Relaxed surfaces of Rb2BaNb2O7 (I4/mmm)

Miller indices refer to the conventional cell with roughly a = 4.0 Å, c = 22.4 Å. A slab's termination, or an adsorbate's site, needn't be the most stable one. Unless it was free, the lattice is the bulk crystal's, which may come from another functional.

A (001) slab (1 Ba, 2 Nb, 7 O and 2 Rb atoms), relaxed in r2SCAN+rVV10:
12
Lattice="4.0371 0 0 0 4.0371 0 0 0 24.5498" pbc="T T F"
Rb 0 0 7.962
O 2.019 2.019 8.288
Nb 2.019 2.019 10.118
O 2.019 0 10.275
O 0 2.019 10.275
Ba 0 0 12.275
O 2.019 2.019 12.275
O 2.019 0 14.274
O 0 2.019 14.274
Nb 2.019 2.019 14.432
O 2.019 2.019 16.262
Rb 0 0 16.588

A (310) slab (9 Ba, 18 Nb, 63 O and 18 Rb atoms), relaxed in r2SCAN+rVV10:
108
Lattice="12.7664 0 0 6.3832 11.2352 0 0 0 27.3898" pbc="T T F"
O 3.486 1.598 7.731
O 9.837 9.661 7.703
O 10.523 2.02 7.981
Rb 8.88 4.25 8.309
Rb 15.227 7.002 8.443
Ba 8.878 0.086 8.618
O 2.555 4.287 8.663
O 8.892 6.99 8.663
Nb 2.371 2.48 8.801
Nb 8.726 8.798 8.789
O 13.322 1.883 9.074
O 6.91 9.411 9.059
O 7.033 1.893 9.231
O 13.393 9.363 9.179
Ba 4.946 0.022 9.539
O 4.987 7.421 9.489
Nb 11.386 2.164 9.558
Rb 5.183 4.4 9.683
Rb 11.523 6.879 9.684
O 11.419 3.977 9.794
O 17.699 11.164 9.764
Nb 17.902 9.18 10.004
O 15.932 9.271 10.334
O 3.111 1.979 10.469
O 9.54 1.956 10.539
O 9.484 9.297 10.451
Nb 13.923 9.148 10.94
Nb 7.605 2.136 10.987
O 7.603 3.981 11.091
O 14.015 7.293 11.056
Ba 1.232 0.034 11.207
Rb 13.939 4.453 11.198
O 14.08 11.222 11.179
Rb 7.598 6.802 11.26
O 12.083 9.298 11.694
O 5.707 1.945 11.75
O 12.131 1.979 11.759
O 5.743 9.169 11.751
O 3.762 0.007 12.344
O 3.825 3.988 12.329
Rb 10.158 4.288 12.316
O 10.204 7.268 12.294
Ba 10.165 0.022 12.41
Rb 16.538 6.947 12.376
Nb 3.884 2.151 12.494
Nb 10.227 9.1 12.473
O 8.28 9.24 13.043
O 1.892 2.003 13.066
O 8.282 2.009 13.131
O 14.704 9.222 13.084
Nb 12.723 2.173 13.531
O 0 0 13.695
Ba 6.383 0 13.695
O 12.755 4.009 13.674
Rb 6.391 4.259 13.729
Rb 12.758 6.976 13.661
O 6.394 7.226 13.716
Nb 6.427 9.063 13.858
O 4.445 2.013 14.306
O 10.87 1.995 14.347
O 10.867 9.226 14.258
O 17.258 9.232 14.324
Nb 8.923 2.135 14.917
Nb 15.266 9.084 14.896
Rb 2.611 4.288 15.014
Ba 8.985 11.213 14.98
O 15.388 11.228 15.045
O 8.945 3.967 15.096
Rb 8.992 6.947 15.073
O 15.325 7.247 15.06
O 13.407 2.066 15.639
O 7.018 9.256 15.63
O 13.443 9.29 15.639
O 7.067 1.937 15.695
Rb 11.551 4.433 16.13
O 5.069 0.013 16.211
Rb 5.211 6.782 16.192
Ba 17.918 11.202 16.183
O 5.135 3.942 16.334
O 11.546 7.254 16.299
Nb 5.227 2.087 16.449
Nb 11.544 9.099 16.403
O 9.666 1.939 16.939
O 9.61 9.279 16.851
O 16.038 9.257 16.921
O 3.217 1.964 17.055
Nb 1.247 2.055 17.385
O 1.45 0.071 17.626
O 7.731 7.259 17.596
Rb 7.626 4.356 17.706
Rb 13.966 6.835 17.707
Nb 7.764 9.071 17.832
O 14.162 3.814 17.901
Ba 14.204 11.213 17.851
O 5.756 1.872 18.211
O 12.116 9.342 18.159
O 12.24 1.824 18.331
O 5.827 9.352 18.316
Nb 10.424 2.438 18.601
Nb 16.778 8.755 18.589
O 10.258 4.245 18.727
O 16.595 6.948 18.727
Ba 10.271 11.149 18.772
Rb 3.923 4.233 18.947
Rb 10.269 6.985 19.081
O 8.626 9.215 19.408
O 9.312 1.575 19.687
O 15.663 9.637 19.658

A (110) slab (4 Ba, 8 Nb, 28 O and 8 Rb atoms), relaxed in r2SCAN+rVV10:
48
Lattice="5.7093 0 0 -2.8547 11.2352 0 0 0 27.3186" pbc="T T F"
Rb 2.855 6.681 8.241
O -1.395 8.966 8.189
O 1.395 8.966 8.189
O 2.855 0.657 8.396
O 2.855 3.731 8.8
Ba 2.855 10.827 8.985
Rb 0 4.173 9.168
Nb 0 8.603 9.289
Nb 2.855 2.055 9.531
O 0 6.786 9.488
O 1.36 1.825 10.645
O 4.349 1.825 10.645
O -1.386 9.274 10.887
O 1.386 9.274 10.887
O 0 3.921 12.011
Nb 2.855 9.061 12.097
Rb 2.855 4.361 12.186
Nb 0 2.098 12.292
Rb 0 6.844 12.292
O 2.855 7.242 12.316
Ba 0 11.17 12.3
O 2.855 11.199 12.306
O 1.433 2.023 13.552
O 4.277 2.023 13.552
O -1.433 9.212 13.766
O 1.433 9.212 13.766
O 2.855 0.036 15.012
Ba 0 0.065 15.019
O 2.855 3.993 15.003
Rb 0 4.391 15.026
Nb 0 9.137 15.027
Rb 2.855 6.875 15.132
Nb 2.855 2.175 15.221
O 0 7.314 15.307
O 1.386 1.961 16.432
O 4.323 1.961 16.432
O -1.36 9.41 16.673
O 1.36 9.41 16.673
O 0 4.449 17.83
Nb 2.855 9.18 17.788
Nb 0 2.632 18.03
Rb 0 7.062 18.151
Ba 2.855 0.408 18.334
O 2.855 7.505 18.519
O 2.855 10.578 18.922
O 1.395 2.269 19.129
O 4.314 2.269 19.129
Rb 2.855 4.554 19.077

A (211) slab (12 Ba, 24 Nb, 84 O and 24 Rb atoms), relaxed in r2SCAN+rVV10:
144
Lattice="11.5921 0 0 -4.2179 17.5548 0 0 0 26.6979" pbc="T T F"
O -2.186 15.574 7.484
O 1.654 6.598 7.632
O 6.863 13.775 7.948
Ba 0.284 0.07 7.982
Rb 5.612 8.056 7.97
O 8.592 4.123 8.139
Rb 3.232 16.703 8.087
O 0.678 15.958 8.52
O -1.382 6.199 8.553
O 1.483 2.229 8.766
Nb 0.362 6.825 8.842
O -0.544 11.296 8.82
O 9.538 1.192 8.911
O 6.303 5.546 8.912
Nb -1.089 15.751 8.893
Rb 3.371 4.64 9.015
O 7.113 10.226 9.02
O 4.041 14.034 9.023
Nb 8.136 5.598 9.069
Rb 1.416 13.259 9.187
Nb 5.814 14.406 9.242
Ba -2.881 12.296 9.519
Ba -0.775 3.539 9.627
O 0.264 8.517 9.626
O 6.078 16.255 9.576
O 8.034 7.585 9.718
O -1.862 17.273 9.687
Rb 6.755 2.572 9.829
Rb 4.546 11.231 10.059
O 3.91 2.061 10.342
O 0.88 5.771 10.302
Nb -0.096 10.409 10.315
O -1.341 14.459 10.267
Nb 2.137 1.653 10.422
Nb 7.462 9.259 10.518
O 1.72 10.741 10.45
Nb 9.588 0.542 10.636
O 0.038 0.846 10.686
O -2.109 9.784 10.748
O 8.561 4.961 10.79
O 6.495 13.622 10.806
O 3.634 17.438 10.77
O 5.681 8.749 10.868
Rb 2.746 8.212 11.211
Rb 0.818 17.054 11.312
O 1.514 3.216 11.386
O -0.585 11.984 11.493
O 9.322 2.25 11.561
Ba -1.472 7.195 11.6
O 7.212 11.042 11.704
Ba -3.488 15.895 11.65
Rb 5.975 6.125 11.812
O 3.13 5.467 11.984
O 1.017 14.243 12.009
Rb 3.821 14.866 11.961
O 2.341 0.63 12.307
O -0.735 4.544 12.319
Nb 1.393 4.988 12.334
Nb -0.721 13.741 12.35
O 0.159 9.354 12.421
O -2.851 13.305 12.451
O 5.787 17.044 12.585
O 7.031 3.541 12.654
Nb 8.827 3.944 12.674
O 7.906 8.307 12.682
O 4.882 12.318 12.69
Nb 6.707 12.622 12.686
Rb 4.179 2.965 13.095
O 0.856 6.754 13.119
Rb 1.995 11.659 13.058
O -1.228 15.54 13.098
Ba -2.126 10.642 13.332
Ba 0.017 1.849 13.366
Rb 7.488 0.832 13.64
O 8.627 5.737 13.579
Rb 5.305 9.526 13.603
O 6.494 14.506 13.6
O 4.602 0.173 14.008
O 1.577 4.185 14.016
Nb 0.656 8.547 14.024
O 2.452 8.951 14.043
Nb -1.442 17.424 14.012
O -0.521 13.001 14.113
O -3.476 16.74 14.247
O 9.324 3.137 14.277
Nb 5.987 16.305 14.348
Nb 8.09 7.503 14.364
O -1.374 7.947 14.379
O 7.142 11.861 14.391
O 6.353 7.024 14.714
Rb 1.444 15.18 14.736
O 4.248 15.802 14.689
Rb 3.509 6.366 14.886
O 2.272 1.449 14.993
Ba -2.839 14.151 15.048
Ba -0.637 5.296 15.098
O 0.162 10.241 15.137
O 10.068 0.507 15.205
O 7.969 9.275 15.311
Rb 4.447 12.992 15.386
Rb 6.737 4.279 15.486
O 3.802 3.742 15.83
O 0 2.707 15.95
O 0.923 7.53 15.908
O 1.632 12.608 15.928
O -1.23 16.424 15.892
O -2.147 11.645 16.012
Nb -0.105 11.949 16.061
O 7.763 1.75 16.247
Nb 2.022 3.233 16.18
Nb 7.346 10.838 16.276
Nb 9.579 2.082 16.383
O 8.604 6.72 16.396
O 5.573 10.43 16.356
O 6.606 15.587 16.431
Rb 4.937 1.26 16.639
Rb 2.729 9.919 16.869
O 1.449 4.906 16.98
O 7.127 12.773 17.011
O 9.22 3.974 17.072
Ba -1.334 8.952 17.07
O -0.812 13.79 17.122
Ba 0.772 0.195 17.179
Nb -0.549 15.64 17.455
Rb 3.849 16.787 17.511
Nb 1.347 6.893 17.629
O 2.37 2.265 17.677
Rb 6.112 7.851 17.683
O 1.225 16.012 17.675
O 3.18 6.945 17.785
O -0.055 11.299 17.787
Nb 6.354 14.295 17.805
O 10.027 1.195 17.878
Nb 9.121 5.666 17.856
O 8 10.262 17.932
O -0.727 6.292 18.145
O 4.588 14.088 18.178
O 0.891 8.368 18.559
Rb 2.033 13.343 18.611
Rb 3.871 4.435 18.728
Ba -2.393 12.421 18.716
O -1.598 16.271 18.75
O 7.829 5.893 19.065
O 7.452 14.472 19.214

A (213) slab (12 Ba, 24 Nb, 84 O and 24 Rb atoms), relaxed in r2SCAN+rVV10:
144
Lattice="11.5921 0 0 1.406 17.9996 0 0 0 26.5448" pbc="T T F"
O 3.852 9.305 7.119
O 1.58 1.077 7.417
O 4.555 0.424 7.725
Ba 0.854 3.603 7.988
Rb 5.05 7.007 8.24
O 10.367 0.028 8.325
Rb 6.17 15.788 8.415
Nb 3.008 0.872 8.502
O 2.78 5.262 8.487
O 3.712 14.527 8.524
O 10.647 8.412 8.586
Nb 3.086 9.994 8.563
O 1.221 9.966 8.658
Rb 8.012 3.966 8.979
Rb 8.819 13.007 8.965
O 3.764 11.615 9.224
O 3.021 2.587 9.315
O 10.761 5.339 9.298
O 11.273 14.634 9.426
Nb 10.82 9.937 9.537
Ba 1.885 16.124 9.535
O 5.29 4.386 9.62
Nb 9.984 1.038 9.739
Ba 1.209 7.163 9.693
O 9.052 10.406 9.737
O 5.952 13.314 9.753
O 10.876 2.711 9.866
O 3.538 8.803 9.945
Nb 4.117 13.493 9.938
O 8.191 1.285 9.971
Nb 3.512 4.463 10.019
O 4.105 17.714 9.99
O 11.42 11.839 10.143
Rb 6.262 10.535 10.369
Rb 5.583 1.47 10.468
Rb 8.8 7.445 10.625
O 1.354 4.341 10.682
O 2.082 13.477 10.726
Rb 9.47 16.381 10.755
Nb 11.59 13.613 10.889
Nb 10.935 4.661 11.008
O 3.551 6.146 11.002
O 4.284 15.105 11.146
O 10.724 0.083 11.172
O 5.881 7.745 11.173
O 11.358 9.167 11.166
O 6.577 16.712 11.213
O 9.127 4.548 11.449
Ba 1.413 1.728 11.618
Ba 2.039 10.83 11.596
O 9.849 13.708 11.606
O 3.746 3.416 11.885
O 11.364 6.349 11.906
Nb 4.182 7.837 11.871
Nb 4.869 16.805 11.91
O 4.392 12.367 11.993
O 12.138 15.381 12.009
Rb 6.295 5.025 12.283
O 2.045 8.069 12.291
Rb 6.955 13.988 12.281
O 2.779 17.05 12.444
O 3.69 0.666 12.649
Rb 9.512 11.088 12.598
O 4.374 9.668 12.676
Rb 8.782 2.063 12.782
O 11.347 3.509 12.892
Nb 11.628 8.113 13.023
O 12.101 12.544 13.022
Nb 12.32 17.015 13.014
O 5.999 2.251 13.24
O 6.697 11.258 13.245
Ba 2.124 5.267 13.287
O 9.816 8.278 13.3
Ba 2.797 14.269 13.258
O 10.514 17.285 13.305
Nb 4.193 2.521 13.53
O 4.412 6.992 13.522
Nb 4.885 11.423 13.522
O 5.166 16.027 13.652
Rb 7.731 17.473 13.763
O 11.417 0.87 13.896
Rb 7.001 8.448 13.947
O 12.139 9.868 13.869
O 2.141 2.486 14.101
Rb 9.558 5.548 14.264
O 2.876 11.467 14.253
Rb 10.218 14.511 14.262
O 4.375 4.155 14.536
Nb 11.644 2.731 14.635
O 12.121 7.169 14.552
O 5.15 13.187 14.638
Nb 12.331 11.699 14.674
O 12.767 16.12 14.66
O 6.664 5.828 14.938
Ba 2.882 8.706 14.949
Ba 3.508 17.808 14.927
O 7.386 14.988 15.096
O 9.936 2.824 15.332
O 4.383 1.453 15.373
O 0.637 4.431 15.399
O 5.155 10.369 15.379
O 10.632 11.791 15.371
O 1.37 13.39 15.543
Nb 5.578 14.875 15.536
Nb 4.923 5.923 15.656
Rb 7.043 3.154 15.79
O 2.839 6.059 15.819
Rb 7.713 12.091 15.92
O 3.567 15.195 15.862
Rb 9.524 0.066 16.076
Rb 10.251 9.001 16.176
O 5.093 7.697 16.402
Nb 1.409 15.073 16.526
O 6.916 0.251 16.574
O 0.816 1.822 16.555
Nb 0.804 6.043 16.607
O 1.383 10.733 16.599
O 5.637 16.825 16.679
Nb 5.123 0.498 16.806
O 10.561 6.222 16.792
O 7.461 9.13 16.808
Ba 3.712 12.373 16.852
O 11.223 15.15 16.925
Ba 3.036 3.412 17.01
Nb 5.693 9.599 17.007
O 5.24 4.902 17.119
O 5.752 14.197 17.246
O 1.899 16.949 17.23
O 1.157 7.921 17.321
Rb 7.694 6.529 17.58
Rb 8.501 15.57 17.566
O 3.699 9.57 17.887
Nb 0.507 0.665 18.043
O 1.209 5.008 18.021
Nb 1.835 9.542 17.982
O 5.866 11.124 17.959
Rb 10.343 3.748 18.13
O 2.141 14.274 18.058
O 4.74 1.508 18.22
Rb 11.463 12.529 18.304
Ba 4.066 15.933 18.557
O 10.552 1.112 18.82
O 1.935 0.459 19.128
O 1.069 10.231 19.426

A (112) slab (4 Ba, 8 Nb, 28 O and 8 Rb atoms), relaxed in r2SCAN+rVV10:
48
Lattice="5.7093 0 0 0 11.5921 0 0 0 26.3303" pbc="T T F"
O 2.855 7.366 7.261
Rb 0 6.355 7.693
O 1.431 1.238 8.392
O 4.278 1.238 8.392
O 2.855 10.266 8.453
Nb 2.855 8.446 8.707
Ba 0 10.822 8.696
Nb 2.855 1.115 9.504
O 1.358 8.102 9.768
O 4.351 8.102 9.768
Rb 0 2.999 9.929
O 2.855 2.725 10.385
O 0 5.795 10.504
Rb 2.855 5.387 10.73
O 1.437 0.09 10.927
O 4.272 0.09 10.927
Nb 0 7.455 11.315
O 0 9.472 11.872
Ba 2.855 9.557 11.864
Nb 0 0.016 12.17
O 1.43 7.186 12.557
O 4.28 7.186 12.557
O 0 1.746 12.762
Rb 2.855 2.11 13.028
Rb 0 4.561 13.302
O 2.855 4.926 13.569
O 1.425 11.077 13.774
O 4.284 11.077 13.774
Nb 2.855 6.656 14.16
Ba 0 8.707 14.466
O 2.855 8.792 14.458
Nb 2.855 10.808 15.016
O 1.417 6.581 15.404
O 4.292 6.581 15.404
Rb 0 1.284 15.601
O 2.855 0.876 15.826
O 0 3.946 15.945
Rb 2.855 3.672 16.402
O 1.497 10.161 16.562
O 4.213 10.161 16.562
Nb 0 5.556 16.826
Ba 2.855 7.442 17.635
Nb 0 9.817 17.624
O 1.423 5.434 17.938
O 4.286 5.434 17.938
O 0 7.998 17.878
Rb 2.855 0.316 18.637
O 0 10.898 19.069

A (101) slab (6 Ba, 12 Nb, 42 O and 12 Rb atoms), relaxed in r2SCAN+rVV10:
72
Lattice="8.0742 0 0 -2.0185 11.415 0 0 0 27.8204" pbc="T T F"
O 5.129 1.855 7.349
O 2.781 0.515 7.757
O 0.013 1.6 8.083
O 2.416 3.622 8.443
Nb 1.882 1.882 8.469
Nb 6.311 2.258 8.554
Rb 2.037 6.468 8.931
Rb 6.049 6.71 8.916
O 6.264 4.027 8.978
O -0.011 8.802 9.59
O 4.04 8.843 9.575
Ba 1.982 10.748 9.805
Ba 6.054 10.69 9.972
O 5.978 1.248 10.163
O 2 1.367 10.282
Rb 4.023 3.656 10.794
Rb 0.107 3.701 10.974
O 0.053 6.454 11.125
O 4.002 6.466 11.096
Nb 0.006 8.281 11.364
Nb 4.014 8.293 11.351
O 6.059 8.411 11.559
O 2.023 8.465 11.572
O -0.018 10.4 11.874
O 4.079 10.404 11.872
O 0.005 0.922 12.205
O 4.031 0.886 12.222
Nb 2.018 1.037 12.428
Nb 6.041 1.033 12.381
O 6.062 2.864 12.596
O 2.05 2.859 12.711
Rb 6.055 5.807 13.028
Rb 2.021 5.806 13.095
O 0.005 8.014 13.603
O 4.042 8.044 13.567
Ba 2.019 9.987 13.91
Ba 6.056 9.987 13.91
O 6.051 0.546 14.217
O 2.014 0.516 14.254
Rb 4.034 2.753 14.726
Rb 0 2.753 14.792
O 4.006 5.7 15.109
O -0.007 5.695 15.224
Nb 0.015 7.527 15.44
Nb 4.037 7.522 15.392
O 6.05 7.638 15.615
O 2.025 7.674 15.599
O -0.042 9.571 15.949
O 4.055 9.575 15.946
O 4.033 0.094 16.249
O -0.003 0.149 16.262
Nb 2.042 0.267 16.47
Nb 6.05 0.279 16.457
O 2.054 2.093 16.725
O 6.003 2.106 16.696
Rb 5.949 4.859 16.847
Rb 2.033 4.903 17.026
O 4.055 7.193 17.538
O 0.078 7.312 17.658
Ba 6.057 9.285 17.849
Ba 2.055 9.226 18.016
O -0.003 11.131 18.245
O 4.048 11.172 18.23
O -0.208 4.533 18.843
Rb 0.007 1.85 18.905
Rb 4.019 2.091 18.89
Nb -0.255 6.302 19.267
O 3.64 4.937 19.378
Nb 4.174 6.677 19.351
O 6.043 6.96 19.737
O 3.275 8.044 20.064
O 0.927 6.704 20.472

A (103) slab (6 Ba, 12 Nb, 42 O and 12 Rb atoms), relaxed in r2SCAN+rVV10:
72
Lattice="8.0742 0 0 -2.0185 12.7632 0 0 0 26.5613" pbc="T T F"
O 4.714 12.386 7.515
O -1.014 10.688 7.877
Rb 7.652 2.203 7.972
Rb 3.642 2.356 8.018
O 1.883 11.548 8.271
O 0.023 7.114 8.856
O 4.025 7.135 8.867
Nb 0.045 11.688 8.879
Nb 3.657 12.076 8.89
O 1.6 0.699 9.138
Ba 6.072 8.766 9.564
O 5.547 0.948 9.708
O 0.004 4.313 9.66
O 4.026 4.326 9.667
Ba 2.029 8.696 9.656
O 4.175 10.762 10.147
Nb -0.002 6.014 10.298
Nb 4.045 6.023 10.312
O 0.006 10.786 10.5
O 6.053 6.162 10.648
O 2.016 6.159 10.654
Rb 1.986 3.237 11.281
Rb 6.042 3.25 11.314
O 4.008 8.056 11.439
O 0.006 8.03 11.454
Rb 6.031 12.731 11.698
Rb 3.978 0.01 11.888
O 2.019 9.802 12.236
O 6.052 9.764 12.259
O 0.003 5.165 12.448
O 4.025 5.218 12.434
Nb 0.018 9.788 12.518
Nb 4.066 9.788 12.497
O 4.027 11.549 13.136
O 4.07 2.527 13.308
Ba 2.019 7.017 13.281
Ba 6.056 7.017 13.281
O -0.033 11.507 13.253
O 0.01 2.485 13.425
Nb 4.019 4.246 14.044
Nb -0.029 4.246 14.064
O 0.012 8.816 14.127
O 4.034 8.869 14.113
O 2.018 4.231 14.326
O 6.06 4.27 14.302
Rb 2.077 1.26 14.673
Rb 6.08 1.302 14.863
O 0.029 5.978 15.123
O 4.031 6.004 15.108
Rb 6.069 10.784 15.247
Rb 2.051 10.797 15.28
O 2.021 7.875 15.907
O 6.058 7.872 15.913
O 4.031 3.247 16.061
Nb -0.008 8.011 16.25
Nb 4.039 8.02 16.263
O -0.138 3.272 16.414
O 0.509 0.323 16.854
Ba 2.008 5.338 16.906
O 0.011 9.708 16.894
O 4.033 9.72 16.902
Ba 6.039 5.268 16.998
O 4.455 0.571 17.423
Nb 0.38 1.958 17.672
Nb 3.992 2.345 17.682
O 0.012 6.899 17.694
O 4.014 6.92 17.706
O 2.154 2.486 18.29
Rb 0.395 11.677 18.544
Rb 4.459 11.831 18.589
O 5.051 3.346 18.685
O 7.397 1.648 19.046
